Relaxed structures from a DFT study of the bcc Ta(110) / fcc Rh(111) junction

They can include metastable forms and reference structures, such as a clean host or a free molecule. Learned potentials proposed many of the starting structures, and made any amorphous part.

The stack (Rh55Ta45), relaxed in r2SCAN under constraints:
100
Lattice="4.6643 0 0 -2.3321 14.8263 0 0 0 34" pbc="T T F"
Ta 2.332 0 6.5
Ta 0 1.647 6.5
Ta 2.332 3.295 6.5
Ta 0 4.942 6.5
Ta 2.332 6.589 6.5
Ta 0 8.237 6.5
Ta 2.332 9.884 6.5
Ta 0 11.532 6.5
Ta 2.332 13.179 6.5
Ta 0 0 8.843
Ta 2.332 1.647 8.843
Ta 0 3.295 8.843
Ta 2.332 4.942 8.843
Ta 0 6.589 8.843
Ta 2.332 8.237 8.843
Ta 0 9.884 8.843
Ta 2.332 11.532 8.843
Ta 0 13.179 8.843
Ta 2.349 0.003 11.174
Ta 0.01 1.653 11.177
Ta 2.33 3.296 11.179
Ta -0.013 4.94 11.178
Ta 2.314 6.59 11.178
Ta -0.013 8.24 11.177
Ta 2.33 9.883 11.178
Ta 0.01 11.526 11.176
Ta 2.35 13.176 11.174
Ta 4.636 0.001 13.494
Ta 2.318 1.647 13.508
Ta 0.004 3.287 13.513
Ta 2.352 4.931 13.507
Ta 0.029 6.59 13.502
Ta 2.353 8.249 13.507
Ta 0.004 9.893 13.513
Ta 2.318 11.531 13.508
Ta -0.028 13.176 13.494
Ta 0.106 4.942 15.83
Ta 2.47 6.59 15.805
Ta 0.106 8.238 15.83
Ta 2.196 13.194 15.826
Ta -0.136 14.812 15.826
Ta -0.08 1.62 15.854
Ta 2.349 3.28 15.87
Ta 2.349 9.9 15.87
Ta -0.08 11.559 15.854
Rh 1.275 1.231 18.048
Rh 3.418 5.252 18.019
Rh 1.075 6.591 17.975
Rh -1.247 7.93 18.019
Rh 1.275 11.95 18.049
Rh -1.029 13.316 17.995
Rh 1.304 14.692 17.994
Rh 3.544 2.576 18.128
Rh 1.133 3.929 18.116
Rh 1.132 9.252 18.116
Rh -1.121 10.605 18.128
Rh 4.307 1.187 20.312
Rh 1.955 2.536 20.329
Rh -0.404 3.889 20.33
Rh 1.908 5.242 20.308
Rh -0.433 6.591 20.29
Rh 1.907 7.94 20.308
Rh -0.404 9.294 20.33
Rh 1.955 10.647 20.329
Rh -0.358 11.997 20.311
Rh 1.978 13.336 20.289
Rh -0.354 14.674 20.29
Rh 2.731 1.201 22.503
Rh 0.39 2.553 22.51
Rh 2.713 3.905 22.51
Rh 0.375 5.252 22.502
Rh 2.706 6.593 22.496
Rh 0.375 7.935 22.501
Rh 2.714 9.282 22.509
Rh 0.391 10.634 22.509
Rh 2.731 11.986 22.502
Rh 0.403 13.334 22.494
Rh -1.929 14.679 22.495
Rh 1.165 1.203 24.66
Rh 3.497 2.551 24.66
Rh 1.165 3.899 24.66
Rh 3.497 5.246 24.66
Rh 1.165 6.594 24.66
Rh -1.167 7.942 24.66
Rh 1.165 9.29 24.66
Rh -1.167 10.638 24.66
Rh 1.165 11.986 24.66
Rh -1.167 13.333 24.66
Rh 1.165 14.681 24.66
Rh 4.274 1.203 26.851
Rh 1.942 2.551 26.851
Rh -0.39 3.899 26.851
Rh 1.942 5.246 26.851
Rh -0.39 6.594 26.851
Rh 1.942 7.942 26.851
Rh -0.39 9.29 26.851
Rh 1.942 10.638 26.851
Rh -0.39 11.986 26.851
Rh 1.942 13.333 26.851
Rh -0.39 14.681 26.851

The stack (Rh55Ta45), relaxed in r2SCAN under constraints:
100
Lattice="4.6643 0 0 -2.3321 14.8263 0 0 0 34" pbc="T T F"
Ta 2.332 0 6.5
Ta 0 1.647 6.5
Ta 2.332 3.295 6.5
Ta 0 4.942 6.5
Ta 2.332 6.589 6.5
Ta 0 8.237 6.5
Ta 2.332 9.884 6.5
Ta 0 11.532 6.5
Ta 2.332 13.179 6.5
Ta 0 0 8.843
Ta 2.332 1.647 8.843
Ta 0 3.295 8.843
Ta 2.332 4.942 8.843
Ta 0 6.589 8.843
Ta 2.332 8.237 8.843
Ta 0 9.884 8.843
Ta 2.332 11.532 8.843
Ta 0 13.179 8.843
Ta 2.323 -0.001 11.178
Ta -0.017 1.647 11.178
Ta 2.316 3.297 11.177
Ta -0.007 4.944 11.178
Ta 2.337 6.585 11.177
Ta 0.015 8.232 11.175
Ta 2.35 9.885 11.174
Ta 0.013 11.537 11.176
Ta 2.335 13.182 11.179
Ta 2.359 1.642 13.503
Ta 0.025 3.304 13.504
Ta 2.343 4.953 13.511
Ta -0.006 6.592 13.512
Ta 2.308 8.234 13.5
Ta -0.03 9.884 13.492
Ta 2.311 11.533 13.503
Ta -0.004 13.175 13.513
Ta -2.319 14.815 13.51
Ta 0.132 1.649 15.81
Ta 2.459 3.294 15.814
Ta -0.119 8.26 15.836
Ta 2.189 9.882 15.822
Ta -0.11 11.506 15.84
Ta 0.074 14.822 15.85
Ta 0.058 4.95 15.858
Ta 2.289 6.613 15.867
Ta 2.306 13.158 15.87
Rh 3.407 1.774 17.983
Rh 1.077 3.119 17.99
Rh 1.294 8.488 18.012
Rh -1.027 9.862 17.987
Rh 1.29 11.235 18.02
Rh 1.099 0.447 18.061
Rh 3.439 4.442 18.078
Rh 1.176 5.784 18.138
Rh -1.081 7.133 18.086
Rh -1.091 12.585 18.1
Rh 1.164 13.937 18.136
Rh 4.246 0.423 20.319
Rh 1.899 1.773 20.294
Rh -0.431 3.122 20.298
Rh 1.917 4.473 20.324
Rh -0.39 5.827 20.333
Rh 1.967 7.179 20.32
Rh -0.356 8.523 20.298
Rh 1.977 9.861 20.286
Rh -0.356 11.198 20.303
Rh 1.964 12.543 20.323
Rh -0.394 13.895 20.332
Rh 2.708 0.435 22.506
Rh 0.373 1.778 22.498
Rh 2.705 3.119 22.499
Rh 0.378 4.463 22.507
Rh 2.718 5.814 22.511
Rh 0.395 7.166 22.506
Rh 2.733 8.516 22.498
Rh 0.403 9.862 22.494
Rh 2.732 11.209 22.499
Rh 0.393 12.559 22.508
Rh -1.949 13.912 22.511
Rh 1.164 0.428 24.66
Rh 3.496 1.776 24.66
Rh 1.164 3.124 24.66
Rh 3.496 4.472 24.66
Rh 1.164 5.82 24.66
Rh 3.496 7.168 24.66
Rh 1.164 8.516 24.66
Rh -1.168 9.863 24.66
Rh 1.164 11.211 24.66
Rh -1.168 12.559 24.66
Rh 1.164 13.907 24.66
Rh 4.273 0.428 26.851
Rh 1.941 1.776 26.851
Rh -0.391 3.124 26.851
Rh 1.941 4.472 26.851
Rh -0.391 5.82 26.851
Rh 1.941 7.168 26.851
Rh -0.391 8.516 26.851
Rh 1.941 9.863 26.851
Rh -0.391 11.211 26.851
Rh 1.941 12.559 26.851
Rh -0.391 13.907 26.851

The stack (Rh55Ta45), relaxed in r2SCAN under constraints:
100
Lattice="4.6643 0 0 -2.3321 14.8263 0 0 0 34" pbc="T T F"
Ta 2.332 0 6.5
Ta 0 1.647 6.5
Ta 2.332 3.295 6.5
Ta 0 4.942 6.5
Ta 2.332 6.589 6.5
Ta 0 8.237 6.5
Ta 2.332 9.884 6.5
Ta 0 11.532 6.5
Ta 2.332 13.179 6.5
Ta 0 0 8.843
Ta 2.332 1.647 8.843
Ta 0 3.295 8.843
Ta 2.332 4.942 8.843
Ta 0 6.589 8.843
Ta 2.332 8.237 8.843
Ta 0 9.884 8.843
Ta 2.332 11.532 8.843
Ta 0 13.179 8.843
Ta -0.018 1.645 11.174
Ta 2.314 3.299 11.173
Ta -0.01 4.948 11.176
Ta 2.335 6.591 11.178
Ta 0.014 8.235 11.178
Ta 2.352 9.884 11.178
Ta 0.014 11.534 11.178
Ta 2.334 13.178 11.18
Ta -0.01 14.821 11.177
Ta 0.014 0.003 13.509
Ta 2.36 1.648 13.494
Ta 0.027 3.297 13.494
Ta 2.346 4.941 13.509
Ta -0.002 6.578 13.514
Ta 2.315 8.222 13.508
Ta -0.025 9.884 13.504
Ta 2.316 11.546 13.509
Ta -0.001 13.19 13.515
Ta 0.14 1.664 15.828
Ta 2.471 3.279 15.829
Ta -0.103 8.233 15.829
Ta 2.198 9.883 15.801
Ta -0.101 11.535 15.831
Ta 2.42 0.031 15.857
Ta 0.084 4.912 15.859
Ta 2.32 6.569 15.876
Ta 2.324 13.199 15.876
Rh 1.046 0.406 18.039
Rh 3.348 1.775 17.984
Rh 1.017 3.156 17.986
Rh 3.381 4.524 18.043
Rh 1.249 8.54 18.006
Rh -1.073 9.878 17.961
Rh 1.248 11.215 18.009
Rh 1.117 5.867 18.131
Rh -1.132 7.22 18.116
Rh -1.135 12.535 18.119
Rh 1.113 13.889 18.129
Rh 2.684 0.454 20.319
Rh 0.346 1.792 20.291
Rh 2.678 3.133 20.291
Rh 0.352 4.471 20.319
Rh 2.712 5.823 20.34
Rh 0.411 7.18 20.339
Rh 2.762 8.53 20.312
Rh 0.44 9.876 20.289
Rh 2.762 11.222 20.313
Rh 0.41 12.573 20.339
Rh -1.954 13.93 20.34
Rh 1.166 0.45 22.508
Rh 3.499 1.794 22.501
Rh 1.167 3.136 22.5
Rh 3.498 4.48 22.508
Rh 1.167 5.828 22.517
Rh 3.503 7.181 22.513
Rh 1.176 8.532 22.499
Rh -1.153 9.878 22.495
Rh 1.176 11.224 22.5
Rh -1.162 12.575 22.513
Rh 1.166 13.928 22.516
Rh 4.273 0.445 24.663
Rh 1.941 1.793 24.663
Rh -0.391 3.141 24.663
Rh 1.941 4.489 24.663
Rh -0.391 5.837 24.663
Rh 1.941 7.184 24.663
Rh -0.391 8.532 24.663
Rh 1.941 9.88 24.663
Rh -0.391 11.228 24.663
Rh 1.941 12.576 24.663
Rh -0.391 13.924 24.663
Rh 2.718 0.445 26.854
Rh 0.386 1.793 26.854
Rh 2.718 3.141 26.854
Rh 0.386 4.489 26.854
Rh 2.718 5.837 26.854
Rh 0.386 7.184 26.854
Rh 2.718 8.532 26.854
Rh 0.386 9.88 26.854
Rh 2.718 11.228 26.854
Rh 0.386 12.576 26.854
Rh -1.947 13.924 26.854

The stack (Rh53Ta45), relaxed in r2SCAN under constraints:
98
Lattice="4.6643 0 0 -2.3321 14.8263 0 0 0 34" pbc="T T F"
Ta 2.332 0 6.5
Ta 0 1.647 6.5
Ta 2.332 3.295 6.5
Ta 0 4.942 6.5
Ta 2.332 6.589 6.5
Ta 0 8.237 6.5
Ta 2.332 9.884 6.5
Ta 0 11.532 6.5
Ta 2.332 13.179 6.5
Ta 0 0 8.843
Ta 2.332 1.647 8.843
Ta 0 3.295 8.843
Ta 2.332 4.942 8.843
Ta 0 6.589 8.843
Ta 2.332 8.237 8.843
Ta 0 9.884 8.843
Ta 2.332 11.532 8.843
Ta 0 13.179 8.843
Ta 0.005 1.644 11.171
Ta 2.339 3.295 11.17
Ta 0.005 4.945 11.171
Ta 2.333 6.591 11.172
Ta -0.004 8.236 11.172
Ta 2.325 9.883 11.172
Ta -0.007 11.533 11.172
Ta 2.328 13.179 11.172
Ta 0.001 14.824 11.172
Ta 2.354 1.639 13.514
Ta 0.028 3.295 13.507
Ta 2.353 4.95 13.515
Ta 0.005 6.594 13.523
Ta 2.317 8.235 13.524
Ta -0.027 9.882 13.518
Ta 2.306 11.534 13.519
Ta -0.013 13.18 13.525
Ta -2.326 14.821 13.523
Ta 0.072 1.653 15.833
Ta 2.421 3.294 15.809
Ta 0.069 4.935 15.835
Ta 2.253 9.887 15.831
Ta -0.077 11.528 15.833
Ta 2.354 0.004 15.872
Ta 2.349 6.586 15.872
Ta -0.044 8.241 15.86
Ta 2.292 13.175 15.864
Rh 0.042 0.024 17.837
Rh 2.458 1.694 17.837
Rh 0.146 3.292 17.835
Rh 2.454 4.894 17.837
Rh 0.033 6.569 17.836
Rh 2.263 8.264 17.841
Rh -0.117 9.904 17.845
Rh 2.217 11.509 17.845
Rh -0.062 13.153 17.841
Rh 3.473 0.594 20.087
Rh 1.118 1.934 20.063
Rh 3.442 3.283 20.054
Rh 1.118 4.63 20.065
Rh 3.475 5.97 20.088
Rh 1.179 7.315 20.097
Rh -1.117 8.661 20.083
Rh 1.236 10.014 20.068
Rh -1.096 11.377 20.068
Rh 1.213 12.73 20.084
Rh -1.155 14.076 20.097
Rh 1.93 0.587 22.275
Rh 4.257 1.937 22.267
Rh 1.923 3.287 22.262
Rh -0.407 4.637 22.268
Rh 1.93 5.986 22.277
Rh -0.395 7.335 22.278
Rh 1.942 8.682 22.274
Rh -0.39 10.027 22.27
Rh 1.942 11.37 22.27
Rh -0.391 12.715 22.274
Rh 1.936 14.063 22.277
Rh 0.375 0.592 24.429
Rh 2.707 1.939 24.429
Rh 0.375 3.287 24.429
Rh 2.707 4.635 24.429
Rh 0.375 5.983 24.429
Rh 2.707 7.331 24.429
Rh 0.375 8.679 24.429
Rh 2.707 10.027 24.429
Rh 0.375 11.374 24.429
Rh -1.957 12.722 24.429
Rh 0.375 14.07 24.429
Rh 3.484 0.592 26.62
Rh 1.152 1.939 26.62
Rh 3.484 3.287 26.62
Rh 1.152 4.635 26.62
Rh 3.484 5.983 26.62
Rh 1.152 7.331 26.62
Rh -1.18 8.679 26.62
Rh 1.152 10.027 26.62
Rh -1.18 11.374 26.62
Rh 1.152 12.722 26.62
Rh -1.18 14.07 26.62

One of the parted halves (Ta45), relaxed in r2SCAN with the first 18 atoms held:
45
Lattice="4.6643 0 0 -2.3321 14.8263 0 0 0 34" pbc="T T F"
Ta 2.332 0 6.5
Ta 0 1.647 6.5
Ta 2.332 3.295 6.5
Ta 0 4.942 6.5
Ta 2.332 6.589 6.5
Ta 0 8.237 6.5
Ta 2.332 9.884 6.5
Ta 0 11.532 6.5
Ta 2.332 13.179 6.5
Ta 0 0 8.843
Ta 2.332 1.647 8.843
Ta 0 3.295 8.843
Ta 2.332 4.942 8.843
Ta 0 6.589 8.843
Ta 2.332 8.237 8.843
Ta 0 9.884 8.843
Ta 2.332 11.532 8.843
Ta 0 13.179 8.843
Ta 2.332 0 11.17
Ta 0 1.648 11.17
Ta 2.333 3.295 11.17
Ta 0 4.942 11.17
Ta 2.332 6.589 11.17
Ta -0.001 8.236 11.17
Ta 2.331 9.884 11.169
Ta -0.001 11.532 11.17
Ta 2.332 13.179 11.17
Ta 0.001 0 13.516
Ta 2.333 1.647 13.518
Ta 0.001 3.295 13.517
Ta 2.332 4.942 13.517
Ta -0.001 6.589 13.517
Ta 2.331 8.237 13.517
Ta -0.002 9.884 13.516
Ta 2.331 11.532 13.517
Ta 0 13.179 13.517
Ta 2.334 0 15.757
Ta 0.003 1.646 15.757
Ta 2.334 3.296 15.757
Ta 0.001 4.942 15.757
Ta 2.332 6.589 15.757
Ta -0.001 8.238 15.756
Ta 2.332 9.884 15.757
Ta 0 11.531 15.756
Ta 2.334 13.18 15.756

One of the parted halves (Rh55), relaxed in r2SCAN with the first 22 atoms held:
55
Lattice="4.6643 0 0 -2.3321 14.8263 0 0 0 34" pbc="T T F"
Rh 1.165 1.203 24.66
Rh 3.497 2.551 24.66
Rh 1.165 3.899 24.66
Rh 3.497 5.246 24.66
Rh 1.165 6.594 24.66
Rh -1.167 7.942 24.66
Rh 1.165 9.29 24.66
Rh -1.167 10.638 24.66
Rh 1.165 11.986 24.66
Rh -1.167 13.333 24.66
Rh 1.165 14.681 24.66
Rh 4.274 1.203 26.851
Rh 1.942 2.551 26.851
Rh -0.39 3.899 26.851
Rh 1.942 5.246 26.851
Rh -0.39 6.594 26.851
Rh 1.942 7.942 26.851
Rh -0.39 9.29 26.851
Rh 1.942 10.638 26.851
Rh -0.39 11.986 26.851
Rh 1.942 13.333 26.851
Rh -0.39 14.681 26.851
Rh 1.169 1.197 18.147
Rh 3.502 2.545 18.147
Rh 1.17 3.893 18.147
Rh 3.502 5.241 18.147
Rh 1.17 6.589 18.147
Rh -1.162 7.936 18.147
Rh 1.17 9.284 18.147
Rh -1.162 10.632 18.147
Rh 1.17 11.98 18.148
Rh -1.162 13.328 18.147
Rh 1.17 14.676 18.147
Rh 4.277 1.199 20.295
Rh 1.945 2.547 20.295
Rh -0.387 3.895 20.295
Rh 1.946 5.242 20.295
Rh -0.387 6.59 20.295
Rh 1.946 7.938 20.295
Rh -0.387 9.286 20.295
Rh 1.946 10.634 20.295
Rh -0.387 11.982 20.295
Rh 1.945 13.33 20.295
Rh -0.387 14.677 20.295
Rh 2.721 1.201 22.481
Rh 0.389 2.549 22.481
Rh 2.721 3.897 22.481
Rh 0.389 5.245 22.481
Rh 2.721 6.593 22.481
Rh 0.389 7.94 22.481
Rh 2.721 9.288 22.481
Rh 0.389 10.636 22.481
Rh 2.721 11.984 22.481
Rh 0.388 13.332 22.481
Rh -1.944 14.68 22.481
